Relaxed structures from a DFT study of Si on La's site next to interstitial O in La2O3 (P-3m1)

They can include metastable forms and reference structures, such as a clean host or a free molecule. Learned potentials proposed many of the starting structures, and made any amorphous part.

A periodic cell (La47O73Si, charge +2, net moment 1 μB), relaxed in HSE06:
121
Lattice="0 13.5758 0 11.757 -6.7879 0 0 -6.7879 -12.2783" pbc="T T T"
Si 1.96 -5.626 -11.721
O 5.881 -7.933 -11.43
O 9.785 -7.906 -11.398
O 0.561 -4.804 -11.439
O 3.359 -4.804 -11.439
O 1.96 -1.137 -11.444
O 5.892 -1.118 -11.399
O 9.796 -1.145 -11.43
O 0.003 2.312 -11.353
O 3.916 2.312 -11.353
O 1.96 -7.223 -11.335
O 7.798 -4.53 -11.347
O 7.878 2.258 -11.347
La 11.707 -9.031 -10.803
La 3.969 -2.243 -10.804
La 1.96 1.122 -10.759
La 7.814 -9.04 -10.746
La 5.778 -5.689 -10.698
La 9.782 -5.628 -10.736
La 7.863 -2.252 -10.746
La 9.898 1.098 -10.698
La 5.894 1.16 -10.736
La 0.023 4.639 -10.706
La 3.896 4.639 -10.706
O 10.03 -10.294 -9.338
O 5.647 -3.507 -9.338
O 1.96 -2.966 -9.33
O 0.034 -0.084 -9.265
O 3.886 -0.084 -9.265
O 1.96 3.681 -9.322
O 7.815 -6.793 -9.221
O 9.835 -3.372 -9.209
O 7.862 -0.005 -9.221
O 5.842 3.416 -9.209
O 4.271 -6.907 -9.07
O 1.959 -4.263 -9.148
O 11.406 -0.119 -9.07
La 9.859 -7.945 -7.723
La 7.866 -4.583 -7.692
La 11.718 -4.447 -7.709
La 5.817 -1.157 -7.723
La 9.747 -1.152 -7.678
La 7.811 2.205 -7.691
La 3.959 2.341 -7.709
La 5.93 5.636 -7.678
La 1.96 5.704 -7.713
La 4.023 -4.644 -7.628
La 1.96 -1.012 -7.643
La 11.653 2.144 -7.628
O 9.832 -5.674 -7.08
O 0.058 -2.317 -7.052
O 3.862 -2.317 -7.052
O 7.735 -2.337 -7.087
O 5.845 1.114 -7.08
O 1.96 1.242 -7.096
O 7.941 4.451 -7.087
O 0.015 4.538 -7.002
O 3.905 4.538 -7.002
O 1.96 7.926 -6.98
O 5.96 -5.674 -6.936
O 9.717 1.114 -6.936
O 9.821 -7.934 -5.307
O 11.743 -4.507 -5.25
O 5.856 -1.146 -5.307
O 3.934 2.281 -5.25
O 3.959 -4.569 -5.2
O 7.873 -4.54 -5.232
O 9.741 -1.157 -5.19
O 1.96 -1.059 -5.238
O 7.804 2.248 -5.232
O 11.718 2.219 -5.2
O 5.936 5.631 -5.19
O 1.96 5.683 -5.247
La 11.753 -9.077 -4.634
La 9.807 -5.69 -4.615
La 3.924 -2.289 -4.634
La 7.786 -2.295 -4.605
La 5.869 1.098 -4.615
La 1.96 1.2 -4.644
La 7.89 4.493 -4.605
La 0 4.567 -4.612
La 3.92 4.567 -4.612
La 1.96 7.918 -4.565
La 5.921 -5.677 -4.535
La 9.756 1.111 -4.535
O 11.712 -6.783 -3.09
O 5.852 -3.335 -3.059
O 3.965 0.005 -3.09
O 1.96 3.417 -3.098
O 9.825 3.453 -3.058
O 1.96 10.25 -3.09
O 9.809 -3.444 -3.012
O 7.762 0.008 -3.023
O 5.868 3.344 -3.012
O 0.001 6.745 -3.031
O 3.919 6.745 -3.031
O 7.914 6.796 -3.023
La 1.96 -1.176 -1.76
La 11.701 -4.494 -1.732
La 3.976 2.294 -1.732
La 5.86 -1.12 -1.557
La 9.776 -1.12 -1.566
La 1.96 5.655 -1.569
La 5.901 5.668 -1.566
La 9.817 5.668 -1.557
La 7.888 -4.524 -1.511
La 7.789 2.264 -1.511
La 11.745 2.294 -1.512
La 3.931 9.082 -1.512
O 1.96 1.12 -1.117
O 7.833 -2.263 -0.886
O 11.716 -2.315 -0.883
O 9.79 1.155 -0.892
O 3.96 4.473 -0.883
O 7.844 4.525 -0.886
O 1.96 7.937 -0.899
O 5.887 7.943 -0.892
O 9.884 -5.607 -0.826
O 3.817 -2.211 -0.842
O 5.792 1.181 -0.827
O 0.103 11.364 -0.842

A periodic cell (La47O73Si, charge +1), relaxed in HSE06:
121
Lattice="0 13.5758 0 11.757 -6.7879 0 0 -6.7879 -12.2783" pbc="T T T"
Si 5.878 -5.623 -11.634
O 5.879 -1.049 -11.528
O 9.812 -7.934 -11.437
O 0.034 -4.533 -11.361
O 11.723 -4.533 -11.362
O 1.939 -1.111 -11.419
O 9.818 -1.111 -11.419
O 3.924 2.33 -11.374
O 7.833 2.33 -11.374
O 1.944 5.642 -11.437
O 5.879 -7.225 -11.263
O 4.481 -4.804 -11.339
O 7.276 -4.803 -11.339
La 11.745 -9.048 -10.751
La 3.894 -2.262 -10.81
La 7.863 -2.263 -10.811
La 5.878 1.144 -10.766
La 0.012 4.527 -10.751
La 7.823 -8.929 -10.698
La 2.044 -5.692 -10.68
La 9.713 -5.693 -10.68
La 1.963 1.158 -10.738
La 9.794 1.158 -10.738
La 3.934 4.647 -10.698
O 5.879 -2.589 -9.532
O 2.146 -3.497 -9.348
O 9.612 -3.498 -9.348
O 3.877 0.003 -9.263
O 7.881 0.004 -9.262
O 5.878 3.65 -9.327
O 9.765 -10.157 -9.221
O 11.715 -6.788 -9.222
O 1.992 3.419 -9.221
O 0.042 6.788 -9.222
O 3.56 -6.933 -9.082
O 8.197 -6.934 -9.082
O 5.879 -3.701 -8.658
La 9.837 -7.941 -7.67
La 3.883 -4.627 -7.653
La 7.875 -4.627 -7.653
La 11.753 -4.57 -7.686
La 1.999 -1.134 -7.718
La 9.759 -1.133 -7.718
La 3.878 2.295 -7.719
La 7.879 2.294 -7.718
La 1.92 5.635 -7.67
La 5.879 5.657 -7.705
La 0.005 9.006 -7.686
La 5.879 -1.111 -7.638
O 0.091 -2.326 -7.065
O 11.666 -2.326 -7.065
O 1.959 1.131 -7.061
O 9.799 1.131 -7.06
O 5.879 1.198 -7.105
O 5.879 -5.731 -6.972
O 3.897 -2.282 -7.021
O 7.861 -2.282 -7.021
O 3.931 4.513 -6.998
O 7.826 4.513 -6.998
O 9.864 -5.675 -6.935
O 1.894 7.901 -6.935
O 1.96 -1.123 -5.274
O 9.797 -1.123 -5.274
O 3.904 2.258 -5.265
O 7.853 2.258 -5.265
O 9.845 -7.947 -5.176
O 3.908 -4.563 -5.208
O 7.85 -4.563 -5.208
O 5.879 -1.104 -5.197
O 0.009 2.259 -5.216
O 11.749 2.259 -5.217
O 1.913 5.629 -5.176
O 5.879 5.641 -5.218
La 5.879 1.176 -4.665
La 5.879 -5.684 -4.566
La 0.049 -2.286 -4.593
La 3.896 -2.287 -4.626
La 7.862 -2.287 -4.626
La 11.708 -2.286 -4.593
La 1.953 1.118 -4.607
La 9.805 1.119 -4.607
La 3.915 4.535 -4.61
La 7.843 4.535 -4.609
La 9.814 -5.673 -4.547
La 1.944 7.903 -4.547
O 5.879 -3.319 -3.054
O 9.749 -3.324 -3.062
O 3.891 0.031 -3.067
O 7.865 0.03 -3.067
O 5.878 3.346 -3.104
O 2.009 10.252 -3.062
O 0.07 0.021 -3.004
O 11.687 0.021 -3.004
O 1.988 3.321 -3.031
O 9.769 3.321 -3.031
O 3.921 6.749 -3.04
O 7.836 6.749 -3.04
La 5.879 -1.158 -1.763
La 3.88 2.28 -1.721
La 7.877 2.28 -1.721
La 1.946 5.676 -1.563
La 5.879 5.686 -1.582
La 9.811 5.676 -1.563
La 7.843 -4.468 -1.521
La 1.975 -1.112 -1.55
La 9.782 -1.112 -1.55
La 0.048 2.253 -1.509
La 11.709 2.253 -1.51
La 3.915 9.108 -1.521
O 5.878 1.125 -1.031
O 9.797 -5.628 -0.905
O 11.756 -2.268 -0.906
O 3.889 4.462 -0.899
O 7.868 4.462 -0.899
O 1.96 7.947 -0.905
O 5.879 7.974 -0.931
O 0.001 11.308 -0.906
O 4.021 -2.184 -0.838
O 7.736 -2.184 -0.838
O 2.053 1.185 -0.814
O 9.704 1.185 -0.814

A periodic cell (La47O73Si, charge -1), relaxed in HSE06:
121
Lattice="0 13.5758 0 11.757 -6.7879 0 0 -6.7879 -12.2783" pbc="T T T"
O 5.868 -7.781 -11.466
O 0.087 -4.573 -11.472
O 7.777 -4.553 -11.46
O 1.974 -1.221 -11.513
O 9.923 -1.13 -11.481
O 1.97 5.753 -11.465
O 9.737 -7.876 -11.392
O 5.811 -1.164 -11.378
O 0.015 2.255 -11.412
O 3.943 2.179 -11.278
O 7.825 2.239 -11.339
La 1.95 1.028 -10.764
La 9.844 1.101 -10.767
La 0.064 4.522 -10.783
La 11.709 -9.064 -10.727
La 7.786 -9.018 -10.737
La 9.775 -5.634 -10.749
La 7.909 -2.238 -10.703
La 5.905 1.079 -10.662
La 3.939 4.527 -10.69
La 1.948 -5.655 -10.627
La 5.904 -5.623 -10.642
La 3.869 -2.259 -10.645
O 3.924 -4.528 -10.274
O 7.816 -6.701 -9.255
O 9.777 -3.393 -9.267
O 3.632 -0.208 -9.3
O 8.137 -0.162 -9.339
O 5.893 3.704 -9.314
O 0.018 6.841 -9.251
O 9.835 -10.178 -9.22
O 11.728 -6.83 -9.235
O 1.945 3.461 -9.226
O 3.892 -7.085 -9.073
O 1.636 -3.256 -9.133
O 6.203 -3.26 -9.102
O 5.91 1.102 -8.019
La 3.875 2.235 -7.813
La 9.816 -7.875 -7.655
La 3.918 -4.59 -7.716
La 7.838 -4.483 -7.682
La 5.91 -1.198 -7.688
La 1.926 -1.146 -7.681
La 9.798 -1.083 -7.686
La 0.005 2.281 -7.693
La 7.86 2.304 -7.735
La 11.748 2.319 -7.676
La 2 5.612 -7.653
La 5.818 5.614 -7.671
O 5.875 -5.654 -7.055
O 3.927 -2.35 -7.092
O 1.929 1.148 -7.073
O 9.806 -5.631 -7.013
O 11.72 -2.252 -7.046
O 9.779 1.178 -7.014
O 3.9 4.425 -6.962
O 7.887 4.549 -7.05
O 1.95 7.929 -7.046
O 11.698 -9.027 -6.919
O 7.892 -2.234 -6.941
O 4.092 2.074 -5.548
O 5.883 -0.994 -5.312
O 0.034 2.244 -5.268
O 7.67 2.177 -5.346
O 3.926 -4.653 -5.165
O 7.816 -4.512 -5.219
O 1.975 -1.096 -5.239
O 9.714 -1.026 -5.153
O 11.746 2.27 -5.189
O 2.008 5.64 -5.238
O 5.822 5.621 -5.245
O 9.869 -7.838 -5.128
La 5.907 -5.724 -4.585
La 9.81 -5.571 -4.582
La 3.945 -2.312 -4.609
La 0.054 -2.244 -4.552
La 7.79 -2.229 -4.573
La 11.705 -2.232 -4.593
La 2.043 1.176 -4.571
La 9.708 1.216 -4.608
La 7.85 4.523 -4.602
La 1.932 7.879 -4.592
La 3.924 4.383 -4.531
La 5.733 1.189 -4.207
O 9.78 -3.39 -3.111
O 3.995 -0.537 -3.058
O 9.706 3.356 -3.083
O 6.331 3.597 -3.076
O 1.476 3.653 -3.076
O 7.764 6.781 -3.057
O 2.01 10.192 -3.069
O 5.875 -3.353 -3.046
O 3.85 2.28 -3.005
O 0.061 6.776 -3.017
O 0.29 0.137 -2.936
O 7.646 0.106 -2.885
O 3.944 6.477 -2.914
La 2.079 -1.112 -1.585
La 0.086 2.321 -1.584
La 1.908 5.557 -1.613
La 5.894 5.567 -1.551
La 9.843 5.669 -1.564
La 0.029 9.018 -1.567
La 7.824 -4.547 -1.537
La 5.803 -1.16 -1.54
La 9.753 -1.11 -1.532
La 7.816 2.352 -1.546
La 3.935 9 -1.504
Si 3.911 2.273 -1.382
O 9.817 -5.639 -0.958
O 0.065 11.3 -0.987
O 7.808 -2.286 -0.889
O 9.796 1.16 -0.914
O 5.305 1.483 -0.904
O 1.982 7.883 -0.908
O 5.883 7.875 -0.898
O 3.928 -2.377 -0.786
O 11.645 -2.246 -0.84
O 2.561 1.475 -0.814
O 3.931 3.85 -0.837
O 7.915 4.59 -0.824

A periodic cell (La47O73Si, charge +2, net moment 1 μB), relaxed in DD-r2SCAN (22.5% exact exchange):
121
Lattice="0 13.59 0 11.7693 -6.795 0 0 -6.795 -12.2225" pbc="T T T"
Si 1.961 -5.633 -11.674
O 5.885 -7.94 -11.379
O 0.567 -4.812 -11.395
O 3.356 -4.812 -11.395
O 1.961 -1.153 -11.376
O 9.807 -1.145 -11.379
O 9.802 -7.921 -11.34
O 1.961 -7.224 -11.288
O 7.804 -4.539 -11.293
O 5.89 -1.126 -11.34
O 0.001 2.312 -11.299
O 3.921 2.312 -11.299
O 7.887 2.256 -11.293
La 7.821 -9.053 -10.689
La 11.725 -9.052 -10.75
La 5.782 -5.697 -10.655
La 9.793 -5.639 -10.683
La 3.967 -2.257 -10.749
La 7.87 -2.258 -10.689
La 1.961 1.124 -10.699
La 9.91 1.098 -10.655
La 5.899 1.156 -10.683
La 0.022 4.641 -10.658
La 3.9 4.641 -10.658
O 10.022 -10.302 -9.289
O 5.67 -3.508 -9.289
O 1.961 -3.043 -9.255
O 1.961 3.653 -9.279
O 7.816 -6.804 -9.186
O 9.843 -3.368 -9.178
O 0.036 -0.082 -9.223
O 3.886 -0.082 -9.223
O 7.876 -0.009 -9.186
O 5.849 3.427 -9.178
O 1.961 -4.35 -9.147
O 4.252 -6.913 -9.03
O 11.44 -0.118 -9.03
La 9.865 -7.953 -7.699
La 7.866 -4.584 -7.672
La 11.737 -4.454 -7.687
La 5.827 -1.158 -7.699
La 7.825 2.211 -7.672
La 3.955 2.341 -7.687
La 1.961 5.725 -7.695
La 4.023 -4.644 -7.602
La 9.76 -1.153 -7.648
La 1.961 -1.023 -7.621
La 11.669 2.151 -7.602
La 5.931 5.642 -7.648
O 9.839 -5.678 -7.062
O 7.748 -2.336 -7.061
O 5.853 1.117 -7.062
O 1.961 1.233 -7.068
O 7.943 4.459 -7.061
O 0.053 -2.317 -7.026
O 3.87 -2.317 -7.026
O 0.018 4.541 -6.981
O 3.904 4.541 -6.982
O 5.96 -5.678 -6.914
O 9.732 1.117 -6.914
O 1.961 7.945 -6.943
O 9.827 -7.942 -5.282
O 5.864 -1.147 -5.282
O 3.964 -4.57 -5.172
O 7.878 -4.544 -5.212
O 11.756 -4.513 -5.223
O 9.756 -1.156 -5.167
O 1.961 -1.069 -5.211
O 11.727 2.225 -5.173
O 3.936 2.282 -5.223
O 7.814 2.251 -5.212
O 5.936 5.639 -5.167
O 1.961 5.693 -5.226
La 11.761 -9.085 -4.611
La 9.813 -5.694 -4.6
La 3.93 -2.29 -4.611
La 7.8 -2.297 -4.581
La 5.878 1.101 -4.6
La 1.961 1.193 -4.621
La 7.891 4.498 -4.581
La 0.003 4.572 -4.593
La 3.919 4.572 -4.593
La 5.926 -5.681 -4.511
La 9.766 1.114 -4.511
La 1.961 7.931 -4.535
O 11.728 -6.795 -3.082
O 3.964 0 -3.082
O 1.961 3.424 -3.085
O 1.961 10.244 -3.073
O 9.811 -3.439 -3.01
O 5.864 -3.345 -3.042
O 7.773 0.006 -3.014
O 5.881 3.356 -3.01
O 9.827 3.45 -3.042
O 0.003 6.756 -3.015
O 3.919 6.756 -3.015
O 7.919 6.801 -3.014
La 1.961 -1.178 -1.759
La 11.715 -4.501 -1.738
La 3.977 2.294 -1.738
La 5.866 -1.124 -1.558
La 9.786 -1.125 -1.565
La 1.961 5.657 -1.566
La 5.906 5.67 -1.565
La 9.825 5.671 -1.558
La 7.891 -4.529 -1.514
La 7.801 2.266 -1.514
La 11.759 2.29 -1.514
La 3.932 9.085 -1.514
O 1.961 1.119 -1.119
O 7.84 -2.266 -0.885
O 11.73 -2.324 -0.884
O 9.799 1.151 -0.893
O 3.962 4.471 -0.884
O 7.851 4.529 -0.885
O 1.961 7.937 -0.893
O 5.893 7.946 -0.893
O 9.896 -5.613 -0.834
O 3.82 -2.216 -0.846
O 5.796 1.182 -0.834
O 0.102 11.374 -0.846

A periodic cell (La47O73Si, charge +1), relaxed in DD-r2SCAN (22.5% exact exchange):
121
Lattice="0 13.59 0 11.7693 -6.795 0 0 -6.795 -12.2225" pbc="T T T"
Si 5.885 -5.627 -11.582
O 5.885 -1.054 -11.491
O 9.817 -7.936 -11.393
O 1.941 -1.11 -11.373
O 9.828 -1.11 -11.373
O 1.952 5.654 -11.393
O 4.492 -4.811 -11.287
O 7.278 -4.811 -11.287
O 0.036 -4.537 -11.316
O 11.733 -4.537 -11.316
O 3.926 2.333 -11.328
O 7.843 2.333 -11.328
O 5.884 -7.225 -11.216
La 3.898 -2.264 -10.769
La 7.871 -2.264 -10.769
La 11.755 -9.054 -10.702
La 7.829 -8.939 -10.658
La 5.884 1.142 -10.719
La 1.962 1.16 -10.696
La 9.807 1.16 -10.696
La 0.014 4.536 -10.702
La 3.94 4.651 -10.658
La 2.048 -5.695 -10.642
La 9.721 -5.695 -10.642
O 5.884 -2.597 -9.508
O 2.129 -3.491 -9.307
O 9.64 -3.491 -9.307
O 5.884 3.631 -9.287
O 9.775 -10.157 -9.194
O 11.723 -6.795 -9.197
O 3.896 -0.006 -9.236
O 7.873 -0.006 -9.236
O 1.993 3.433 -9.195
O 0.046 6.795 -9.197
O 3.585 -6.933 -9.042
O 8.184 -6.934 -9.042
O 5.885 -3.708 -8.634
La 11.763 -4.569 -7.674
La 2.001 -1.138 -7.703
La 9.768 -1.138 -7.703
La 3.889 2.304 -7.704
La 7.88 2.304 -7.704
La 5.884 5.679 -7.692
La 0.006 9.021 -7.674
La 9.846 -7.947 -7.646
La 3.886 -4.634 -7.635
La 7.883 -4.634 -7.635
La 5.885 -1.11 -7.622
La 1.923 5.643 -7.646
O 1.964 1.134 -7.055
O 9.805 1.134 -7.055
O 5.884 1.2 -7.084
O 0.088 -2.324 -7.047
O 3.901 -2.285 -7.006
O 7.868 -2.285 -7.006
O 11.681 -2.324 -7.047
O 3.938 4.521 -6.981
O 7.831 4.521 -6.981
O 5.884 -5.729 -6.944
O 9.877 -5.679 -6.919
O 1.892 7.911 -6.919
O 1.963 -1.123 -5.259
O 9.806 -1.123 -5.259
O 9.852 -7.951 -5.159
O 3.908 -4.565 -5.189
O 7.861 -4.565 -5.189
O 5.884 -1.105 -5.177
O 0.011 2.264 -5.205
O 3.908 2.264 -5.246
O 7.861 2.264 -5.246
O 11.758 2.264 -5.205
O 1.917 5.639 -5.159
O 5.884 5.653 -5.196
La 0.045 -2.287 -4.576
La 3.9 -2.289 -4.613
La 7.869 -2.289 -4.613
La 11.724 -2.287 -4.576
La 1.954 1.122 -4.6
La 9.815 1.122 -4.6
La 5.884 1.177 -4.65
La 3.92 4.544 -4.595
La 7.849 4.544 -4.595
La 5.884 -5.681 -4.545
La 9.827 -5.674 -4.53
La 1.942 7.916 -4.53
O 5.884 -3.332 -3.056
O 9.768 -3.332 -3.055
O 3.9 0.031 -3.065
O 7.869 0.031 -3.065
O 5.884 3.353 -3.095
O 2.001 10.258 -3.055
O 0.07 0.022 -3.005
O 11.699 0.022 -3.005
O 1.98 3.335 -3.032
O 9.789 3.335 -3.032
O 3.921 6.766 -3.032
O 7.848 6.765 -3.032
La 5.884 -1.154 -1.769
La 3.887 2.283 -1.729
La 7.882 2.283 -1.729
La 1.978 -1.111 -1.56
La 9.791 -1.111 -1.56
La 1.946 5.683 -1.574
La 5.885 5.691 -1.594
La 9.823 5.683 -1.574
La 7.85 -4.477 -1.532
La 0.046 2.262 -1.521
La 11.723 2.262 -1.521
La 3.919 9.113 -1.532
O 5.885 1.129 -1.029
O 9.81 -5.633 -0.914
O 11.764 -2.266 -0.914
O 4.027 -2.185 -0.851
O 7.742 -2.185 -0.851
O 3.891 4.466 -0.914
O 7.878 4.466 -0.914
O 1.959 7.957 -0.914
O 5.884 7.981 -0.942
O 0.005 11.324 -0.914
O 2.057 1.19 -0.826
O 9.712 1.19 -0.826

A periodic cell (La47O73Si, charge -1), relaxed in DD-r2SCAN (22.5% exact exchange):
121
Lattice="0 13.59 0 11.7693 -6.795 0 0 -6.795 -12.2225" pbc="T T T"
O 1.981 -1.222 -11.451
O 5.873 -7.797 -11.406
O 0.084 -4.581 -11.415
O 7.781 -4.566 -11.4
O 9.921 -1.133 -11.42
O 0.008 2.254 -11.357
O 1.968 5.755 -11.407
O 9.75 -7.891 -11.338
O 5.817 -1.171 -11.323
O 7.833 2.24 -11.285
O 3.942 2.18 -11.228
La 11.724 -9.077 -10.673
La 7.798 -9.032 -10.68
La 9.784 -5.647 -10.695
La 7.91 -2.247 -10.65
La 1.948 1.034 -10.71
La 9.851 1.103 -10.712
La 0.056 4.526 -10.725
La 1.952 -5.662 -10.572
La 5.9 -5.634 -10.582
La 3.875 -2.269 -10.585
La 5.908 1.079 -10.605
La 3.937 4.527 -10.64
O 3.923 -4.537 -10.257
O 8.115 -0.154 -9.288
O 5.895 3.675 -9.269
O 9.847 -10.192 -9.184
O 11.744 -6.838 -9.192
O 7.832 -6.728 -9.199
O 9.784 -3.398 -9.219
O 3.662 -0.192 -9.247
O 1.939 3.456 -9.195
O 0.009 6.835 -9.199
O 1.659 -3.272 -9.093
O 6.183 -3.286 -9.067
O 3.9 -7.074 -9.038
O 5.916 1.101 -7.936
La 3.882 2.233 -7.791
La 3.922 -4.596 -7.685
La 5.912 -1.197 -7.658
La 9.806 -1.092 -7.651
La 0.004 2.277 -7.661
La 7.865 2.295 -7.702
La 9.822 -7.889 -7.625
La 7.845 -4.497 -7.642
La 1.927 -1.146 -7.643
La 11.76 2.314 -7.636
La 1.997 5.617 -7.62
La 5.826 5.615 -7.636
O 3.926 -2.353 -7.063
O 5.882 -5.666 -7.021
O 9.815 -5.642 -6.98
O 11.733 -2.259 -7.016
O 1.931 1.148 -7.042
O 9.792 1.172 -6.981
O 7.892 4.546 -7.021
O 1.951 7.932 -7.015
O 11.711 -9.042 -6.891
O 7.893 -2.246 -6.913
O 3.9 4.43 -6.939
O 4.093 2.08 -5.527
O 5.887 -1.002 -5.281
O 7.683 2.176 -5.311
O 7.825 -4.524 -5.178
O 1.973 -1.098 -5.208
O 0.032 2.242 -5.237
O 11.759 2.268 -5.151
O 2.009 5.642 -5.208
O 5.827 5.622 -5.215
O 9.876 -7.853 -5.104
O 3.929 -4.659 -5.144
O 9.721 -1.037 -5.131
La 5.906 -5.735 -4.552
La 3.945 -2.319 -4.586
La 11.716 -2.238 -4.569
La 9.72 1.205 -4.572
La 7.857 4.522 -4.578
La 1.938 7.881 -4.558
La 9.827 -5.587 -4.547
La 0.052 -2.246 -4.519
La 7.794 -2.234 -4.542
La 2.052 1.181 -4.538
La 3.926 4.374 -4.502
La 5.737 1.188 -4.197
O 9.8 -3.392 -3.082
O 9.716 3.362 -3.062
O 1.499 3.643 -3.072
O 6.317 3.596 -3.065
O 2.016 10.2 -3.051
O 5.871 -3.362 -3.03
O 3.989 -0.524 -3.049
O 3.856 2.276 -2.991
O 0.042 6.773 -3.009
O 7.778 6.771 -3.034
O 0.261 0.126 -2.929
O 7.666 0.093 -2.877
O 3.945 6.512 -2.905
La 2.077 -1.113 -1.578
La 0.082 2.319 -1.579
La 1.917 5.556 -1.603
La 9.845 5.671 -1.566
La 0.021 9.028 -1.566
La 7.83 -4.554 -1.533
La 5.806 -1.158 -1.534
La 9.765 -1.117 -1.536
La 7.814 2.345 -1.539
La 5.897 5.568 -1.544
La 3.937 9.006 -1.507
Si 3.912 2.271 -1.376
O 9.825 -5.646 -0.955
O 0.061 11.311 -0.986
O 7.811 -2.29 -0.89
O 9.8 1.159 -0.914
O 5.303 1.482 -0.902
O 1.975 7.885 -0.912
O 5.889 7.88 -0.893
O 3.929 -2.377 -0.786
O 11.667 -2.251 -0.839
O 2.564 1.474 -0.817
O 3.93 3.844 -0.84
O 7.915 4.583 -0.82

A periodic cell (La47O73Si, charge +2, net moment 1 μB), relaxed in r2SCAN:
121
Lattice="0 13.632 0 11.8057 -6.816 0 0 -6.816 -12.2535" pbc="T T T"
Si 1.967 -5.647 -11.696
O 5.905 -7.965 -11.41
O 9.838 -7.951 -11.365
O 0.561 -4.822 -11.425
O 3.374 -4.822 -11.425
O 1.967 -1.162 -11.39
O 5.902 -1.135 -11.365
O 9.835 -1.149 -11.41
O 1.967 -7.246 -11.304
O 7.83 -4.555 -11.325
O 0.001 2.319 -11.326
O 3.933 2.319 -11.326
O 7.91 2.261 -11.325
La 11.769 -9.091 -10.767
La 3.971 -2.275 -10.767
La 7.849 -9.083 -10.715
La 5.803 -5.717 -10.682
La 9.825 -5.659 -10.709
La 7.892 -2.267 -10.715
La 1.967 1.128 -10.719
La 9.937 1.099 -10.682
La 5.916 1.157 -10.709
La 0.021 4.656 -10.684
La 3.913 4.656 -10.684
O 10.048 -10.335 -9.313
O 5.692 -3.519 -9.313
O 1.967 3.665 -9.304
O 7.84 -6.823 -9.21
O 1.968 -4.459 -9.174
O 9.872 -3.378 -9.202
O 1.967 -3.111 -9.237
O 0.035 -0.081 -9.241
O 3.899 -0.081 -9.241
O 7.9 -0.007 -9.21
O 5.868 3.438 -9.202
O 4.269 -6.939 -9.06
O 11.472 -0.123 -9.06
La 9.891 -7.97 -7.719
La 7.888 -4.593 -7.694
La 11.773 -4.469 -7.709
La 5.85 -1.154 -7.719
La 9.793 -1.153 -7.67
La 7.852 2.223 -7.694
La 3.968 2.347 -7.709
La 1.967 5.744 -7.727
La 5.947 5.663 -7.67
La 4.032 -4.641 -7.635
La 1.967 -1.034 -7.648
La 11.709 2.175 -7.635
O 9.867 -5.691 -7.079
O 7.774 -2.34 -7.077
O 5.874 1.125 -7.079
O 1.967 1.231 -7.089
O 7.966 4.476 -7.077
O 0.043 -2.314 -7.038
O 3.891 -2.314 -7.038
O 0.023 4.556 -7.004
O 3.912 4.556 -7.004
O 1.967 7.976 -6.966
O 5.973 -5.689 -6.936
O 9.767 1.127 -6.936
O 9.853 -7.961 -5.292
O 5.887 -1.145 -5.292
O 1.967 5.721 -5.251
O 3.973 -4.579 -5.19
O 7.9 -4.556 -5.225
O 11.793 -4.525 -5.238
O 9.79 -1.156 -5.181
O 1.967 -1.074 -5.228
O 11.768 2.237 -5.191
O 3.947 2.291 -5.238
O 7.841 2.26 -5.225
O 5.95 5.66 -5.181
La 11.795 -9.109 -4.62
La 9.842 -5.708 -4.609
La 3.945 -2.293 -4.62
La 7.828 -2.3 -4.59
La 5.898 1.108 -4.609
La 1.967 1.194 -4.636
La 7.913 4.516 -4.59
La 0.008 4.59 -4.607
La 3.927 4.59 -4.607
La 5.94 -5.694 -4.525
La 9.801 1.122 -4.525
La 1.967 7.961 -4.543
O 11.765 -6.816 -3.091
O 3.976 0 -3.091
O 1.967 3.444 -3.097
O 1.967 10.271 -3.077
O 5.882 -3.355 -3.05
O 9.842 -3.447 -3.016
O 7.798 0.007 -3.021
O 5.898 3.369 -3.016
O 9.858 3.461 -3.05
O 0.011 6.779 -3.023
O 3.924 6.779 -3.023
O 7.942 6.823 -3.021
La 1.967 -1.18 -1.764
La 11.751 -4.514 -1.745
La 3.989 2.302 -1.745
La 5.887 -1.127 -1.566
La 9.82 -1.131 -1.569
La 1.967 5.675 -1.567
La 5.92 5.685 -1.569
La 9.854 5.689 -1.566
La 7.914 -4.544 -1.521
La 7.827 2.272 -1.521
La 11.798 2.297 -1.517
La 3.943 9.113 -1.517
O 1.967 1.124 -1.121
O 7.867 -2.273 -0.888
O 11.77 -2.332 -0.883
O 9.832 1.152 -0.894
O 3.97 4.484 -0.883
O 7.873 4.543 -0.888
O 1.967 7.959 -0.887
O 5.908 7.968 -0.894
O 9.925 -5.631 -0.84
O 3.832 -2.222 -0.849
O 5.815 1.185 -0.839
O 0.102 11.41 -0.849
